Relaxed surfaces of Hf2IrPdSnAs (R3m)

Miller indices refer to the conventional cell with roughly a = 4.4 Å, c = 21.5 Å. A slab's termination, or an adsorbate's site, needn't be the most stable one. Unless it was free, the lattice is the bulk crystal's, which may come from another functional.

A (01-12) slab (4 As, 8 Hf, 4 Ir, 4 Pd and 4 Sn atoms), relaxed in r2SCAN with the first 12 atoms held:
24
Lattice="4.391 0 0 0 7.6132 0 0 0 27.571" pbc="T T F"
Hf 2.195 1.17 11.086
Hf 0 5.055 11.113
Pd 2.195 3.816 12.02
Ir 0 7.509 11.98
Sn 0 2.486 12.895
As 2.195 6.307 12.9
Hf 2.195 3.789 14.699
Hf 0 7.517 14.671
Pd 0 2.55 15.606
Ir 2.195 6.243 15.566
Sn 2.195 1.22 16.48
As 0 5.041 16.485
Hf 0 2.397 7.644
Hf 2.195 6.334 7.561
Pd 0 5.076 8.33
Ir 2.195 1.137 8.414
Sn 2.195 3.768 9.297
As 0 7.544 9.338
Hf 0 2.505 18.323
Hf 2.195 6.272 18.259
Ir 0 5.005 19.044
Pd 2.195 1.259 19.214
As 2.195 3.805 19.687
Sn 0 7.523 19.955

A (11-20) slab (5 As, 10 Hf, 5 Ir, 5 Pd and 5 Sn atoms), relaxed in r2SCAN:
30
Lattice="7.6054 0 0 2.5351 7.1787 0 0 0 23.7819" pbc="T T F"
Sn 7.724 5.355 7.162
As 2.577 1.801 7.537
Pd 5.062 6.218 7.509
Hf 7.602 0.03 7.576
Hf 5.013 3.43 7.574
Ir 7.496 2.602 7.724
Hf 6.311 7.141 9.599
As 6.314 1.721 9.736
Hf 1.275 3.455 9.696
Sn 3.778 5.319 9.685
Pd 8.863 6.282 9.668
Ir 3.869 2.597 9.755
As 2.543 1.736 11.891
Ir 7.608 2.552 11.891
Hf 5.114 3.51 11.891
Sn 7.609 5.329 11.891
Pd 5.07 6.292 11.891
Hf 2.529 7.142 11.891
As 6.314 1.721 14.046
Ir 3.869 2.597 14.027
Hf 1.275 3.455 14.086
Sn 3.778 5.319 14.097
Pd 8.863 6.282 14.113
Hf 6.311 7.141 14.183
Ir 7.496 2.602 16.058
Hf 7.602 0.03 16.206
As 2.577 1.801 16.245
Hf 5.013 3.43 16.208
Pd 5.062 6.218 16.273
Sn 7.724 5.355 16.62

A (0001) slab (2 As, 4 Hf, 2 Ir, 2 Pd and 2 Sn atoms), relaxed in r2SCAN with the first 6 atoms held:
12
Lattice="4.391 0 0 -2.1955 3.8027 0 0 0 27.5823" pbc="T T F"
Sn 2.195 1.268 11.074
Pd 0 2.535 12.037
Hf 0 0 12.904
As 0 2.535 14.679
Ir 0 0 15.506
Hf 2.195 1.268 16.41
As 0 0 7.794
Ir 2.195 1.268 8.381
Hf 0 2.535 9.215
Sn 0 0 18.262
Pd 2.195 1.268 19.274
Hf 0 2.535 20.038

A (10-14) slab (10 As, 20 Hf, 10 Ir, 10 Pd and 10 Sn atoms), relaxed in r2SCAN with the first 32 atoms held:
60
Lattice="8.7819 0 0 0 8.7887 0 0 0 30.6001" pbc="T T F"
Hf 2.195 2.111 12.225
Hf 6.586 2.111 12.225
Sn 0 4.347 12.197
Sn 4.391 4.347 12.197
Hf 2.195 6.573 12.177
Hf 6.586 6.573 12.177
As 0 8.754 12.188
As 4.391 8.754 12.188
Pd 0 6.597 13.712
Pd 4.391 6.597 13.712
Ir 0 2.104 13.782
Ir 4.391 2.104 13.782
As 2.195 2.159 15.294
As 6.586 2.159 15.294
Hf 0 4.304 15.331
Hf 4.391 4.304 15.331
Sn 2.195 6.541 15.303
Sn 6.586 6.541 15.303
Hf 0 8.767 15.283
Hf 4.391 8.767 15.283
Pd 2.195 0.002 16.818
Pd 6.586 0.002 16.818
Ir 2.195 4.297 16.888
Ir 6.586 4.297 16.888
Hf 2.195 2.172 18.389
Hf 6.586 2.172 18.389
As 0 4.353 18.401
As 4.391 4.353 18.401
Hf 2.195 6.498 18.437
Hf 6.586 6.498 18.437
Sn 0 8.735 18.409
Sn 4.391 8.735 18.409
Pd 0 2.093 7.705
Ir 0 6.526 8.018
Sn 2.472 2.13 8.857
Sn 6.31 2.129 8.857
Hf 0 4.291 9.138
Hf 4.391 4.791 9.147
As 2.261 6.569 9.074
As 6.521 6.569 9.075
Hf 4.391 8.426 9.222
Hf 0 8.736 9.259
Pd 2.215 4.345 10.616
Pd 6.567 4.344 10.616
Ir 2.234 8.725 10.734
Ir 6.548 8.725 10.734
Pd 4.402 2.214 19.942
Pd 8.771 2.214 19.943
Ir 4.393 6.46 19.929
Ir 8.78 6.46 19.929
As 6.586 6.494 21.414
Hf 0.206 4.384 21.492
Hf 4.185 4.384 21.492
As 2.195 6.526 21.477
Hf 0.078 8.676 21.458
Hf 4.313 8.676 21.458
Sn 2.195 2.116 21.719
Sn 6.586 2.184 21.69
Ir 6.586 8.514 22.662
Pd 6.586 4.551 22.827

A (01-15) slab (5 As, 10 Hf, 5 Ir, 5 Pd and 5 Sn atoms), relaxed in r2SCAN with the first 12 atoms held:
30
Lattice="4.391 0 0 2.1955 9.5761 0 0 0 28.5278" pbc="T T F"
Hf 4.391 0.93 11.721
Ir 4.391 8.99 12.073
As 2.195 7.531 12.476
Hf 2.195 4.522 13.201
Pd 4.391 3.034 13.578
Sn 2.195 1.473 13.891
Hf 4.391 7.99 14.572
Ir 2.195 6.473 14.924
As 4.391 5.014 15.326
Hf 4.391 2.006 16.052
Pd 2.195 0.517 16.429
Sn 2.195 8.532 16.742
Hf 2.195 9.532 7.625
Pd 4.391 8.141 7.941
Sn 2.195 6.378 7.976
Hf 2.195 3.457 8.88
Ir 4.391 1.903 9.235
As 2.195 0.512 9.662
Hf 4.391 7.066 10.312
Pd 2.195 5.554 10.707
Sn 4.391 3.999 11.018
Hf 2.195 5.51 17.447
Ir 4.391 3.994 17.74
As 2.195 2.582 18.075
Hf 4.391 8.994 18.956
Pd 2.195 7.546 19.326
Sn 4.391 5.944 19.855
Hf 4.391 3.022 20.138
Ir 2.195 1.544 20.309
As 4.391 0.23 20.742

A (10-11) slab (8 As, 16 Hf, 8 Ir, 8 Pd and 8 Sn atoms), relaxed in r2SCAN with the first 20 atoms held:
48
Lattice="7.6132 0 0 2.5325 8.4088 0 0 0 29.979" pbc="T T F"
Hf 4.969 3.089 12.192
Hf 6.235 7.294 12.192
Sn 6.285 0.4 13.12
Sn 7.551 4.604 13.12
Ir 3.695 1.18 13.597
Ir 4.961 5.385 13.597
Hf 1.241 1.919 14.05
Hf 2.507 6.124 14.05
As 3.759 3.454 14.99
As 5.025 7.658 14.99
Pd 0.002 -0.001 15.449
Pd 1.268 4.204 15.449
Hf 4.969 0.796 15.937
Hf 6.235 5.001 15.937
Sn 7.551 2.312 16.865
Sn 8.817 6.516 16.865
Ir 4.961 3.092 17.342
Ir 6.227 7.296 17.342
Hf 2.507 3.831 17.795
Hf 3.773 8.035 17.795
As 2.539 3.804 7.665
Pd 6.017 0.471 7.953
Pd 7.569 4.602 7.974
Hf 4.715 5.392 8.538
Hf 3.484 1.306 8.564
Sn 6.233 2.746 9.253
Sn 7.404 6.897 9.255
Ir 4.856 7.693 9.871
Ir 3.706 3.48 10.005
Hf 7.483 0.026 10.187
Hf 8.827 4.232 10.227
As 2.44 1.534 11.311
As 3.724 5.78 11.308
Pd 7.577 2.3 11.641
Pd 8.835 6.515 11.647
As 3.765 1.191 18.675
As 5.043 5.334 18.705
Pd 1.296 1.896 19.191
Pd 2.572 6.104 19.208
Hf 6.309 2.693 19.644
Hf 7.553 6.877 19.678
Sn 7.512 0.035 20.801
Ir 4.89 0.769 20.814
Ir 6.285 5.025 20.855
Sn 1.374 4.153 20.958
Hf 3.944 5.995 21.444
Hf 2.445 1.267 21.466
As 6.097 7.354 22.188

A (01-18) slab (5 As, 10 Hf, 5 Ir, 5 Pd and 5 Sn atoms), relaxed in r2SCAN with the first 6 atoms held:
30
Lattice="4.391 0 0 0 12.4243 0 0 0 23.8874" pbc="T T F"
Sn 0 3.085 11.939
Ir 2.195 10.818 11.894
Hf 0 12.375 11.9
Pd 2.195 4.676 11.993
Hf 0 6.211 11.968
As 0 9.306 11.952
Sn 0 9.216 7.275
As 0 2.955 7.474
Hf 0 0.127 7.573
Hf 0 6.108 7.624
Pd 2.195 11.02 7.616
Ir 2.195 4.594 7.672
Ir 0 1.436 9.734
Hf 2.195 3.048 9.674
Hf 2.195 9.398 9.689
As 2.195 0.016 9.771
Sn 2.195 6.24 9.763
Pd 0 7.804 9.77
As 2.195 6.242 14.132
Ir 0 7.699 14.092
Hf 2.195 9.277 14.136
Sn 2.195 12.394 14.145
Pd 0 1.52 14.158
Hf 2.195 3.107 14.19
Ir 2.195 4.69 16.099
Hf 0 6.153 16.18
Pd 2.195 10.929 16.341
Hf 0 0.121 16.361
As 0 3.001 16.406
Sn 0 9.194 16.567

A (11-23) slab (5 As, 10 Hf, 5 Ir, 5 Pd and 5 Sn atoms), relaxed in r2SCAN with the first 12 atoms held:
30
Lattice="7.6054 0 0 -1.2676 7.507 0 0 0 25.2441" pbc="T T F"
Hf 1.268 2.685 10.625
Sn 3.803 4.448 11.164
Pd 1.268 5.369 11.446
Hf 6.338 6.197 11.699
As 2.535 0.388 12.218
Ir 0 1.179 12.46
Hf 5.07 2.043 12.724
Sn 0 3.805 13.263
Pd 5.07 4.727 13.545
Hf 2.535 5.555 13.798
As 5.07 7.252 14.318
Ir 3.803 0.537 14.56
Hf 0.313 0.017 7.873
As 2.551 1.617 8.133
Ir -0.174 2.405 8.525
Hf 4.931 3.287 8.594
Sn 0.047 5.06 8.912
Pd 4.999 5.98 9.258
Hf 2.424 6.845 9.462
As 6.271 0.952 10.165
Ir 3.841 1.789 10.44
Hf 1.26 1.391 14.84
Sn 3.749 3.184 15.415
Pd 1.224 4.071 15.676
Hf 6.346 4.931 15.961
As 1.231 6.64 16.416
Ir 6.201 7.476 16.505
Hf 4.919 0.622 16.83
Sn -0.07 2.44 17.535
Pd 5.055 3.24 17.702

A (02-21) slab (6 As, 12 Hf, 6 Ir, 6 Pd and 6 Sn atoms), relaxed in r2SCAN with the first 15 atoms held:
36
Lattice="4.391 0 0 -2.1955 14.4133 0 0 0 26.843" pbc="T T F"
Hf 2.195 10.282 11.288
Pd 2.195 13.078 11.535
As 0 1.296 11.767
Hf 0 6.678 12.242
Ir 0 9.27 12.471
Sn 0 12.007 12.713
Hf 2.195 2.908 13.182
Pd 2.195 5.704 13.429
As 2.195 8.335 13.661
Hf 2.195 13.718 14.136
Ir 0 1.897 14.365
Sn 0 4.633 14.607
Hf 0 9.948 15.076
Pd 0 12.743 15.323
As 2.195 0.961 15.555
Hf 0 10.675 7.947
Hf 2.196 6.983 8.481
Ir 2.196 9.512 8.763
Sn 2.196 12.467 8.811
Hf 0 3.199 9.512
Pd 0 5.968 9.546
As 0 8.595 9.944
Hf 0 14.011 10.231
Ir 2.196 2.205 10.588
Sn 2.196 4.955 10.807
Hf 2.196 6.308 16.075
Ir 2.195 8.88 16.147
Sn 2.196 11.561 16.6
Hf 0 2.548 16.977
As 0 7.922 17.086
Pd 0 5.317 17.255
Hf 0 13.385 17.893
Ir 2.196 1.529 18.062
Sn 2.196 4.209 18.301
As 0 0.662 19.149
Pd 2.196 12.569 19.104
